Relaxed structures from a DFT study of Be on Ga's site next to Cl on O's site in Ga2O3 (C2/m); at a 4-fold site of Ga and a 3-fold site of O

They can include metastable forms, forms that only their symmetry keeps from distorting, and reference structures, such as a clean host or a free molecule. Many lattices were held, and may come from another functional. Learned potentials proposed many of the starting structures, and made any amorphous part.

A supercell with the defect (1 Be, 1 Cl, 31 Ga and 47 O atoms), relaxed in HSE06:
80
Lattice="-7.5171 -1.5199 5.6388 -6.1283 7.5996 -0.0022 -4.7395 -7.5996 -5.6432" pbc="T T T"
O -8.829 -3.046 -5.278
Ga -6.925 -6.092 -4.598
Ga -6.939 -3.077 -4.596
O -5.006 -6.077 -4.277
O -11.153 -1.523 -4.279
Ga -4.031 -4.549 -3.988
Ga -10.165 -3.038 -3.981
Ga -10.166 -0.007 -3.985
O -7.251 -1.527 -3.457
O -7.264 -7.606 -3.432
O -7.268 -4.569 -3.433
Cl -7.549 1.518 -3.19
O -9.683 -6.09 -2.19
O -9.718 -3.027 -2.204
O -3.611 -1.486 -2.202
O -9.774 -0.008 -2.193
O -9.776 3.071 -2.198
Ga -6.77 -4.503 -1.679
Ga -12.935 -3.056 -1.709
Ga -6.812 -1.388 -1.666
Ga -12.926 0.017 -1.668
Ga -6.815 4.433 -1.673
O -11.97 -4.578 -1.381
O -5.847 -2.952 -1.374
O -11.983 -1.529 -1.355
O -5.882 0.148 -1.28
O -11.966 1.547 -1.349
O -5.884 2.898 -1.281
Be -6.68 1.522 -1.159
Ga -10.068 -7.615 -1.06
Ga -10.068 -4.548 -1.074
Ga -3.936 -3.012 -1.041
Ga -10.059 -1.514 -1.03
Ga -3.971 0.025 -1.04
Ga -10.013 1.531 -1.037
O -8.147 -4.514 -0.404
O -14.289 -3.083 -0.416
O -8.164 -1.492 -0.364
O -2.041 -0.009 -0.356
O -8.169 4.547 -0.38
O -14.281 -0.005 -0.344
O -8.078 1.524 -0.319
O -10.209 -6.056 0.335
O -16.347 -1.555 0.332
O -10.214 -3.033 0.363
O -4.089 -1.514 0.365
O -10.223 0.015 0.37
O -4.073 1.516 0.391
O -10.218 3.032 0.359
Ga -14.406 -1.65 0.892
Ga -14.408 1.648 0.898
Ga -8.317 0.028 1.047
Ga -8.312 3.021 1.029
Ga -8.323 6.077 1.023
Ga -8.319 -2.996 1.052
O -12.537 -4.554 1.351
O -6.406 -3.043 1.368
O -12.555 -1.515 1.376
O -6.409 0 1.429
O -12.562 1.515 1.383
O -6.406 3.036 1.426
Ga -11.554 -3.037 1.661
Ga -5.422 -1.523 1.665
Ga -11.557 0.003 1.679
Ga -5.411 1.516 1.686
Ga -11.55 3.033 1.654
O -8.649 -4.55 2.182
O -8.672 -1.506 2.205
O -8.691 1.525 2.223
O -8.675 4.553 2.178
O -11.067 -0.001 3.437
O -11.143 3.003 3.436
O -11.095 6.058 3.439
Ga -8.225 -1.564 3.98
Ga -8.226 1.494 3.986
O -13.386 4.493 4.248
O -7.235 -0.031 4.276
Ga -11.49 1.488 4.601
Ga -11.487 4.525 4.57
O -9.56 1.51 5.287

A supercell with the defect (1 Be, 1 Cl, 31 Ga and 47 O atoms), relaxed in PBEsol:
80
Lattice="-7.5171 -1.5199 5.6388 -6.1283 7.5996 -0.0022 -4.7395 -7.5996 -5.6432" pbc="T T T"
O -8.832 -3.045 -5.288
Ga -6.928 -6.092 -4.598
Ga -6.941 -3.074 -4.595
O -5.012 -6.076 -4.274
O -11.158 -1.524 -4.274
Ga -4.028 -4.548 -3.987
Ga -10.161 -3.039 -3.979
Ga -10.164 -0.007 -3.984
O -7.28 -1.524 -3.457
O -7.293 -7.606 -3.433
O -7.299 -4.569 -3.434
Cl -7.567 1.518 -3.183
O -9.652 -6.091 -2.188
O -9.691 -3.027 -2.204
O -3.577 -1.489 -2.2
O -9.752 -0.011 -2.193
O -9.752 3.071 -2.197
Ga -6.774 -4.502 -1.683
Ga -12.941 -3.058 -1.713
Ga -6.814 -1.388 -1.669
Ga -12.93 0.017 -1.671
Ga -6.816 4.434 -1.676
O -11.968 -4.581 -1.385
O -5.844 -2.951 -1.38
O -11.983 -1.531 -1.354
O -5.878 0.149 -1.289
O -11.963 1.547 -1.35
O -5.88 2.898 -1.289
Be -6.681 1.523 -1.167
Ga -10.068 -7.613 -1.059
Ga -10.065 -4.549 -1.075
Ga -3.934 -3.013 -1.042
Ga -10.06 -1.517 -1.032
Ga -3.968 0.023 -1.042
Ga -10.012 1.529 -1.039
O -8.144 -4.51 -0.395
O -14.288 -3.086 -0.406
O -8.161 -1.492 -0.357
O -8.164 4.546 -0.371
O -14.276 -0.004 -0.332
O -2.039 -0.01 -0.348
O -8.079 1.523 -0.319
O -10.212 -6.059 0.326
O -16.348 -1.551 0.325
O -10.221 3.034 0.347
O -10.216 -3.036 0.352
O -4.092 -1.513 0.355
O -10.226 0.014 0.359
O -4.077 1.516 0.381
Ga -14.406 -1.642 0.9
Ga -14.408 1.641 0.904
Ga -8.32 0.027 1.046
Ga -8.315 3.021 1.029
Ga -8.325 6.076 1.025
Ga -8.319 -2.999 1.051
O -12.541 -4.553 1.355
O -6.408 -3.041 1.373
O -12.555 -1.514 1.39
O -6.414 0 1.435
O -12.562 1.516 1.396
O -6.412 3.035 1.433
Ga -11.547 -3.037 1.666
Ga -5.416 -1.522 1.669
Ga -11.548 0.004 1.684
Ga -5.407 1.516 1.689
Ga -11.544 3.035 1.658
O -8.678 -4.552 2.181
O -8.702 -1.507 2.201
O -8.722 1.525 2.218
O -8.707 4.552 2.176
O -11.034 -0.002 3.44
O -11.111 3.006 3.438
O -11.063 6.06 3.442
Ga -8.232 -1.565 3.975
Ga -8.233 1.493 3.98
O -13.382 4.494 4.243
O -7.234 -0.032 4.271
Ga -11.487 1.49 4.599
Ga -11.483 4.528 4.569
O -9.559 1.51 5.295

A supercell with the defect (1 Be, 1 Cl, 31 Ga and 47 O atoms), relaxed in RPBE:
80
Lattice="-7.5171 -1.5199 5.6388 -6.1283 7.5996 -0.0022 -4.7395 -7.5996 -5.6432" pbc="T T T"
O -8.844 -3.046 -5.301
Ga -6.939 -6.091 -4.589
Ga -6.953 -3.072 -4.588
O -5.023 -6.077 -4.26
O -11.17 -1.527 -4.26
Ga -4.028 -4.546 -3.991
Ga -10.155 -3.039 -3.976
Ga -10.163 -0.009 -3.986
O -7.334 -1.521 -3.451
O -7.342 -7.608 -3.425
O -7.349 -4.567 -3.427
Cl -7.571 1.519 -3.173
O -9.602 -6.092 -2.193
O -9.64 -3.028 -2.211
O -3.525 -1.488 -2.205
O -9.716 -0.017 -2.201
O -9.716 3.076 -2.207
Ga -6.777 -4.498 -1.686
Ga -12.949 -3.062 -1.717
Ga -6.824 -1.379 -1.674
Ga -12.937 0.018 -1.672
Ga -6.822 4.428 -1.68
O -11.96 -4.585 -1.396
O -5.838 -2.943 -1.394
O -11.979 -1.534 -1.362
O -11.956 1.548 -1.358
O -5.874 0.158 -1.301
O -5.876 2.89 -1.299
Be -6.677 1.523 -1.175
Ga -10.06 -7.613 -1.064
Ga -10.054 -4.55 -1.084
Ga -3.961 0.023 -1.05
Ga -10.001 1.529 -1.051
Ga -3.927 -3.011 -1.05
Ga -10.055 -1.52 -1.038
O -8.132 -4.507 -0.382
O -14.279 -3.089 -0.394
O -8.154 4.547 -0.36
O -8.153 -1.492 -0.346
O -14.265 -0.004 -0.316
O -2.03 -0.01 -0.335
O -8.063 1.523 -0.327
O -10.218 -6.065 0.318
O -10.226 -3.04 0.339
O -16.357 -1.548 0.317
O -4.104 -1.51 0.343
O -10.236 0.015 0.346
O -10.228 3.035 0.33
O -4.086 1.516 0.373
Ga -14.41 -1.638 0.912
Ga -14.411 1.637 0.916
Ga -8.328 0.026 1.047
Ga -8.321 3.021 1.028
Ga -8.338 6.075 1.034
Ga -8.327 -3.001 1.058
O -12.552 -4.55 1.366
O -6.414 -3.042 1.387
O -12.56 -1.516 1.412
O -12.566 1.519 1.419
O -6.423 0 1.452
O -6.421 3.035 1.45
Ga -11.537 -3.039 1.669
Ga -5.411 -1.522 1.674
Ga -11.54 0.004 1.689
Ga -5.402 1.516 1.694
Ga -11.53 3.036 1.659
O -8.729 -4.553 2.188
O -8.75 -1.507 2.205
O -8.768 1.526 2.216
O -8.76 4.549 2.182
O -10.986 -0.001 3.437
O -11.059 3.006 3.433
O -11.014 6.062 3.437
Ga -8.24 -1.569 3.972
Ga -8.242 1.49 3.973
O -13.374 4.491 4.229
O -7.229 -0.034 4.259
Ga -11.479 1.491 4.591
Ga -11.473 4.529 4.56
O -9.55 1.51 5.305

A supercell with the defect (1 Be, 1 Cl, 31 Ga and 47 O atoms), relaxed in r2SCAN:
80
Lattice="-7.5171 -1.5199 5.6388 -6.1283 7.5996 -0.0022 -4.7395 -7.5996 -5.6432" pbc="T T T"
O -8.83 -3.047 -5.284
Ga -6.928 -6.093 -4.599
Ga -6.942 -3.076 -4.597
O -5.012 -6.078 -4.275
O -11.159 -1.525 -4.276
Ga -4.031 -4.548 -3.988
Ga -10.161 -3.039 -3.98
Ga -10.165 -0.009 -3.986
O -7.269 -1.526 -3.458
O -7.281 -7.608 -3.434
O -7.286 -4.57 -3.434
Cl -7.555 1.517 -3.189
O -9.663 -6.089 -2.187
O -9.702 -3.026 -2.204
O -3.593 -1.488 -2.202
O -9.765 -0.01 -2.193
O -9.766 3.071 -2.198
Ga -6.775 -4.503 -1.679
Ga -12.941 -3.058 -1.712
Ga -6.816 -1.389 -1.668
Ga -12.931 0.016 -1.67
Ga -6.815 4.434 -1.674
O -11.966 -4.579 -1.385
O -5.845 -2.952 -1.377
O -11.982 -1.531 -1.355
O -5.878 0.148 -1.282
O -11.963 1.546 -1.349
O -5.88 2.896 -1.281
Be -6.673 1.521 -1.152
Ga -10.065 -7.614 -1.059
Ga -10.065 -4.547 -1.071
Ga -3.935 -3.013 -1.041
Ga -10.061 -1.515 -1.029
Ga -3.967 0.023 -1.041
Ga -10.013 1.529 -1.037
O -8.146 -4.511 -0.396
O -14.289 -3.086 -0.41
O -8.163 -1.492 -0.359
O -2.038 -0.009 -0.352
O -8.166 4.546 -0.375
O -14.279 -0.005 -0.338
O -8.076 1.523 -0.319
O -10.212 -6.056 0.33
O -16.349 -1.555 0.326
O -10.215 -3.034 0.356
O -4.091 -1.514 0.357
O -10.225 0.015 0.363
O -4.075 1.515 0.385
O -10.219 3.032 0.35
Ga -14.408 -1.645 0.897
Ga -14.411 1.643 0.905
Ga -8.319 -2.997 1.048
Ga -8.319 0.026 1.046
Ga -8.314 3.021 1.026
Ga -8.325 6.074 1.021
O -12.543 -4.553 1.353
O -6.409 -3.041 1.371
O -12.558 -1.514 1.382
O -6.413 0.002 1.434
O -12.565 1.517 1.389
O -6.412 3.035 1.432
Ga -11.549 -3.037 1.662
Ga -5.417 -1.521 1.666
Ga -11.552 0.004 1.68
Ga -5.405 1.518 1.691
Ga -11.545 3.035 1.655
O -8.666 -4.549 2.182
O -8.688 -1.506 2.203
O -8.709 1.526 2.219
O -8.695 4.552 2.175
O -11.051 -0.002 3.439
O -11.126 3.005 3.437
O -11.077 6.059 3.44
Ga -8.227 -1.564 3.977
Ga -8.23 1.495 3.982
O -13.38 4.493 4.246
O -7.23 -0.03 4.272
Ga -11.485 1.49 4.601
Ga -11.482 4.527 4.571
O -9.558 1.509 5.291
